Relaxed crystal structures

Bi4CdSe7 (P-3m1), relaxed in vdW-DF3-opt2:
{"group": "P-3m1", "cell": {"a": 4.156, "c": 22.255}, "sites": [["Bi", "2d", "1/3", "2/3", 0.157], ["Bi", "2d", "1/3", "2/3", 0.413], ["Cd", "1a", 0, 0, 0], ["Se", "1b", 0, 0, 0.5], ["Se", "2c", 0, 0, 0.2275], ["Se", "2d", "1/3", "2/3", 0.6582], ["Se", "2d", "1/3", "2/3", 0.9313]]}

BiCdO2I (Cmc21), relaxed in vdW-DF3-opt2:
{"group": "Cmc2_1", "cell": {"a": 5.775, "b": 14.268, "c": 5.543}, "sites": [["Bi", "4a", 0, 0.079, 0.277], ["Cd", "4a", 0, 0.4318, 0.3073], ["I", "4a", 0, 0.7179, 0.1451], ["O", "8b", 0.2343, -0.0137, 0.0449]]}

LaCdO2I (Cmc21), relaxed in vdW-DF3-opt2:
{"group": "Cmc2_1", "cell": {"a": 5.831, "b": 14.153, "c": 5.889}, "sites": [["La", "4a", 0, 0.0798, 0.277], ["Cd", "4a", 0, 0.4448, 0.3015], ["I", "4a", 0, 0.7194, 0.1071], ["O", "8b", 0.2382, -0.013, 0.0416]]}

BiCdO3 (R3), relaxed in vdW-DF3-opt2:
{"group": "R3", "cell": {"a": 5.789, "c": 15.138}, "sites": [["Bi", "3a", 0, 0, 0.005], ["Bi", "3a", 0, 0, 0.4967], ["Cd", "3a", 0, 0, 0.279], ["Cd", "3a", 0, 0, 0.7851], ["O", "9b", 0.0513, 0.3807, 0.0683], ["O", "9b", 0.6567, 0.9618, 0.5629]]}

PbBi2CdO6 (R3), relaxed in vdW-DF3-opt2:
{"group": "R3", "cell": {"a": 5.981, "c": 14.835}, "sites": [["Cd", "3a", 0, 0, 0.003], ["Pb", "3a", 0, 0, 0.4937], ["Bi", "3a", 0, 0, 0.276], ["Bi", "3a", 0, 0, 0.7767], ["O", "9b", 0.0753, 0.3853, 0.052], ["O", "9b", 0.6358, 0.9234, 0.5519]]}

Bi2CdPdO6 (R3), relaxed in vdW-DF3-opt2:
{"group": "R3", "cell": {"a": 5.819, "c": 14.146}, "sites": [["Cd", "3a", 0, 0, 0.003], ["Pd", "3a", 0, 0, 0.4842], ["Bi", "3a", 0, 0, 0.2664], ["Bi", "3a", 0, 0, 0.7747], ["O", "9b", 0.0903, 0.3862, 0.0602], ["O", "9b", 0.66, 0.9245, 0.555]]}

PbBi2CdO6 (R-3), relaxed in vdW-DF3-opt2:
{"group": "R-3", "cell": {"a": 6.061, "c": 15.014}, "sites": [["Bi", "6c", 0, 0, 0.2886], ["Cd", "3a", 0, 0, 0], ["Pb", "3b", 0, 0, 0.5], ["O", "18f", 0.0424, 0.2859, 0.6002]]}

Bi2CdTcO6 (R3), relaxed in vdW-DF3-opt2:
{"group": "R3", "cell": {"a": 5.828, "c": 14.23}, "sites": [["Cd", "3a", 0, 0, 0.003], ["Tc", "3a", 0, 0, 0.4865], ["Bi", "3a", 0, 0, 0.2678], ["Bi", "3a", 0, 0, 0.7742], ["O", "9b", 0.0871, 0.388, 0.0597], ["O", "9b", 0.6638, 0.9286, 0.5529]]}

Bi2CdZnO6 (R3), relaxed in vdW-DF3-opt2:
{"group": "R3", "cell": {"a": 5.696, "c": 14.784}, "sites": [["Bi", "3a", 0, 0, 0.005], ["Bi", "3a", 0, 0, 0.4997], ["Zn", "3a", 0, 0, 0.2853], ["Cd", "3a", 0, 0, 0.7837], ["O", "9b", 0.0544, 0.3919, 0.0646], ["O", "9b", 0.6585, 0.9933, 0.5639]]}

BiCdSe2I (C2/m), relaxed in vdW-DF3-opt2:
{"group": "C2/m", "cell": {"a": 13.655, "b": 4.217, "c": 10.125, "beta": 91.48}, "sites": [["Bi", "4i", 0.2821, 0, 0.1898], ["Cd", "2a", 0, 0, 0], ["Cd", "2c", 0, 0, 0.5], ["Se", "4i", 0.0796, 0, 0.7573], ["Se", "4i", 0.3576, 0, 0.9406], ["I", "4i", 0.359, 0, 0.5757]]}
